Relaxed surfaces of LaKTc2O6 (Pmn21)

Miller indices refer to the conventional cell with roughly a = 7.9 Å, b = 5.6 Å, c = 5.6 Å. A slab's termination, or an adsorbate's site, needn't be the most stable one. Unless it was free, the lattice is the bulk crystal's, which may come from another functional.

A (100) slab (4 K, 4 La, 24 O and 8 Tc atoms), relaxed in r2SCAN with the first 20 atoms held:
40
Lattice="5.6013 0 0 0 5.5885 0 0 0 29.6836" pbc="T T F"
O 3.036 1.349 11.759
K 0.004 1.446 11.759
O 5.213 4.175 11.759
La 2.762 4.3 11.759
O 1.352 0.049 13.522
O 1.54 2.932 13.471
Tc 2.803 1.406 13.723
Tc 0.002 4.183 13.734
O 4.153 5.539 13.934
O 4.341 2.656 13.986
La 5.562 1.289 15.698
O 2.413 1.413 15.698
K 2.804 4.143 15.698
O 0.235 4.24 15.698
O 4.341 2.656 17.41
O 4.153 5.539 17.461
Tc 2.803 1.406 17.672
Tc 0.002 4.183 17.662
O 1.352 0.049 17.873
O 1.54 2.932 17.925
K 2.857 4.107 7.658
O 2.447 1.368 7.794
O 0.16 4.419 7.774
La 0.18 1.176 8.061
O 4.388 2.604 9.481
O 4.076 5.456 9.624
Tc 5.587 4.166 9.737
Tc 2.826 1.397 9.752
O 1.561 2.947 9.933
O 1.286 0.105 9.965
O 5.208 4.192 19.639
O 2.99 1.355 19.652
K 5.597 1.426 19.704
La 2.731 4.245 19.828
O 1.416 2.876 21.444
Tc 2.814 1.426 21.527
Tc 5.536 4.216 21.52
O 1.409 5.55 21.457
O 4.117 2.854 21.71
O 4.127 5.577 21.728

A (210) slab (8 K, 8 La, 48 O and 16 Tc atoms), relaxed in r2SCAN:
80
Lattice="5.6013 0 0 0 13.6742 0 0 0 28.2384" pbc="T T F"
O 0.151 9.64 6.998
O 5.503 3.467 7.415
K 0.055 12.347 8.127
O 2.312 5.723 8.502
Tc 5.6 8.947 8.521
Tc 0.082 2.116 8.609
La 0.074 5.513 8.634
O 2.979 12.117 8.731
O 1.531 0.949 8.868
O 4.29 7.687 9.035
O 4.398 0.95 9.43
O 1.622 8.409 9.477
K 2.857 3.296 9.963
O 0.201 3.5 10.001
Tc 2.764 6.811 10.023
Tc 2.804 13.561 9.985
O 5.296 10.227 10.055
La 2.859 10.364 10.211
O 4.077 5.479 10.771
O 1.285 12.509 10.758
O 1.265 5.892 10.977
O 4.12 12.574 11.163
O 2.421 1.178 11.619
Tc 5.573 4.523 11.708
K 0.001 8.006 11.723
Tc 0.009 11.354 11.726
La 5.577 0.889 11.841
O 3.039 7.89 11.76
O 4.368 3.078 12.348
O 1.503 10.196 12.312
O 1.571 3.691 12.564
O 4.299 10.246 12.734
Tc 2.78 2.255 13.248
La 2.759 5.772 13.217
O 5.222 5.651 13.301
Tc 2.8 9.078 13.312
O 0.186 12.52 13.33
K 2.782 12.467 13.383
O 1.375 7.843 13.937
O 4.084 0.942 14.064
O 1.283 1.27 14.175
O 4.175 8.044 14.303
O 2.987 3.367 14.909
K 5.582 3.42 14.856
Tc 5.601 6.809 14.928
O 2.421 10.236 14.938
La 5.56 10.115 15.023
Tc 5.58 13.633 14.991
O 1.498 5.642 15.504
O 4.372 12.196 15.675
O 4.303 5.691 15.927
O 1.567 12.809 15.892
La 2.776 1.324 16.399
Tc 2.809 4.534 16.513
K 2.801 7.882 16.516
O 0.239 7.997 16.48
Tc 2.773 11.365 16.532
O 5.222 1.036 16.62
O 1.318 3.313 17.077
O 4.066 9.995 17.261
O 4.085 3.378 17.481
O 1.277 10.408 17.468
La 0.058 5.523 18.028
O 2.495 5.66 18.184
Tc 5.564 9.076 18.216
O 3.004 12.386 18.238
Tc 0.003 2.327 18.254
K 0.056 12.591 18.276
O 1.597 1.264 18.809
O 4.422 7.478 18.762
O 1.489 8.2 19.204
O 4.33 1.263 19.369
O 0.176 3.77 19.508
Tc 2.881 0.096 19.63
La 2.874 10.373 19.606
Tc 2.799 6.94 19.718
O 5.113 10.165 19.737
K 2.855 3.541 20.112
O 2.698 12.418 20.823
O 2.953 6.247 21.24

A (011) slab (6 K, 6 La, 36 O and 12 Tc atoms), relaxed in r2SCAN with the first 20 atoms held:
60
Lattice="7.8778 0 0 0 7.9124 0 0 0 25.8353" pbc="T T F"
La 3.939 2.902 11.776
K 3.939 6.871 11.849
O 1.764 1.042 11.882
O 6.114 1.042 11.882
K 0 2.983 11.918
O 2.227 4.733 11.882
O 5.651 4.733 11.882
La 0 7.012 11.93
O 3.939 1.255 13.596
O 0 5.188 13.573
O 2.175 6.902 13.79
O 5.702 6.902 13.79
Tc 1.964 0.973 13.866
Tc 5.914 0.973 13.866
Tc 1.975 4.917 13.854
Tc 5.903 4.917 13.854
O 0 0.768 13.991
O 1.712 2.945 14.055
O 6.166 2.945 14.055
O 3.939 4.792 14.059
K 3.939 3.038 7.746
K 0 7.018 7.798
O 2.235 0.775 7.894
O 5.643 0.775 7.893
O 1.704 4.857 7.895
O 6.174 4.857 7.895
La 0 3.266 8.176
La 3.939 7.151 8.16
O 0 1.262 9.597
O 3.939 5.21 9.611
O 2.187 2.958 9.803
O 5.691 2.958 9.803
Tc 1.95 0.987 9.853
Tc 5.927 0.987 9.853
Tc 1.979 4.945 9.869
Tc 5.899 4.945 9.869
O 1.733 6.915 9.999
O 6.145 6.915 9.999
O 3.939 0.804 10.058
O 0 4.741 10.066
O 2.242 0.767 15.841
O 5.636 0.767 15.841
K 3.939 2.916 15.899
O 1.761 4.957 15.852
O 6.116 4.957 15.852
K 0 6.911 15.926
La 0 2.984 16.047
La 3.939 6.831 15.997
O 0 1.046 17.602
Tc 2.004 0.956 17.719
Tc 5.874 0.956 17.719
O 1.912 2.924 17.724
O 5.965 2.924 17.724
Tc 1.949 4.932 17.736
Tc 5.929 4.931 17.736
O 3.939 4.984 17.658
O 2.034 6.881 17.848
O 5.844 6.881 17.848
O 0 4.839 17.934
O 3.939 0.912 17.958

A (100) slab (8 K, 8 La, 48 O and 16 Tc atoms), relaxed in r2SCAN with the first 32 atoms held:
80
Lattice="5.6013 0 0 0 11.1769 0 0 0 31.3956" pbc="T T F"
O 1.352 0.049 13.522
O 1.54 2.932 13.471
O 1.352 5.638 13.522
O 1.54 8.52 13.471
Tc 2.803 1.406 13.723
Tc 0.002 4.183 13.734
Tc 2.803 6.994 13.723
Tc 0.002 9.771 13.734
O 4.153 5.539 13.934
O 4.153 11.128 13.934
O 4.341 2.656 13.986
O 4.341 8.245 13.986
La 5.562 1.289 15.698
O 2.413 1.413 15.698
K 2.804 4.143 15.698
O 0.235 4.24 15.698
La 5.562 6.877 15.698
O 2.413 7.002 15.698
K 2.804 9.731 15.698
O 0.235 9.828 15.698
O 4.341 2.656 17.41
O 4.341 8.245 17.41
O 4.153 5.539 17.461
O 4.153 11.128 17.461
Tc 2.803 1.406 17.672
Tc 0.002 4.183 17.662
Tc 2.803 6.994 17.672
Tc 0.002 9.771 17.662
O 1.352 0.049 17.873
O 1.54 2.932 17.925
O 1.352 5.638 17.873
O 1.54 8.52 17.925
K 2.817 9.863 7.684
O 2.468 7.163 7.8
O 0.103 9.497 7.813
La 0.145 7.266 8.126
O 4.32 5.675 9.448
O 4.163 0.089 9.576
O 4.094 2.916 9.729
Tc 2.813 6.988 9.692
O 4.135 8.458 9.712
Tc 5.56 9.914 9.719
O 1.412 5.543 9.817
Tc 2.824 1.47 9.908
Tc 5.564 4.167 9.887
O 1.498 11.136 9.871
O 1.406 2.854 10.023
O 1.357 8.393 9.993
K 0.006 1.391 11.719
La 2.727 4.354 11.691
O 2.994 6.87 11.747
La 2.771 9.781 11.65
O 3.021 1.251 11.762
O 5.184 4.279 11.753
K 5.586 7.055 11.774
O 5.246 9.841 11.773
O 2.994 1.282 19.649
K 5.586 1.466 19.621
O 5.246 4.252 19.622
O 3.021 6.84 19.634
O 5.184 9.867 19.643
La 2.771 4.193 19.746
K 0.006 6.98 19.677
La 2.727 9.943 19.704
O 1.357 2.805 21.402
O 1.406 8.443 21.372
O 1.498 5.548 21.525
Tc 2.825 7.058 21.488
Tc 5.564 9.755 21.509
O 1.412 11.131 21.579
Tc 2.813 1.4 21.704
O 4.135 2.869 21.684
Tc 5.56 4.326 21.677
O 4.094 8.505 21.667
O 4.163 5.677 21.819
O 4.32 0.086 21.947
La 0.145 1.677 23.269
O 2.468 1.575 23.596
O 0.103 3.909 23.583
K 2.817 4.274 23.712
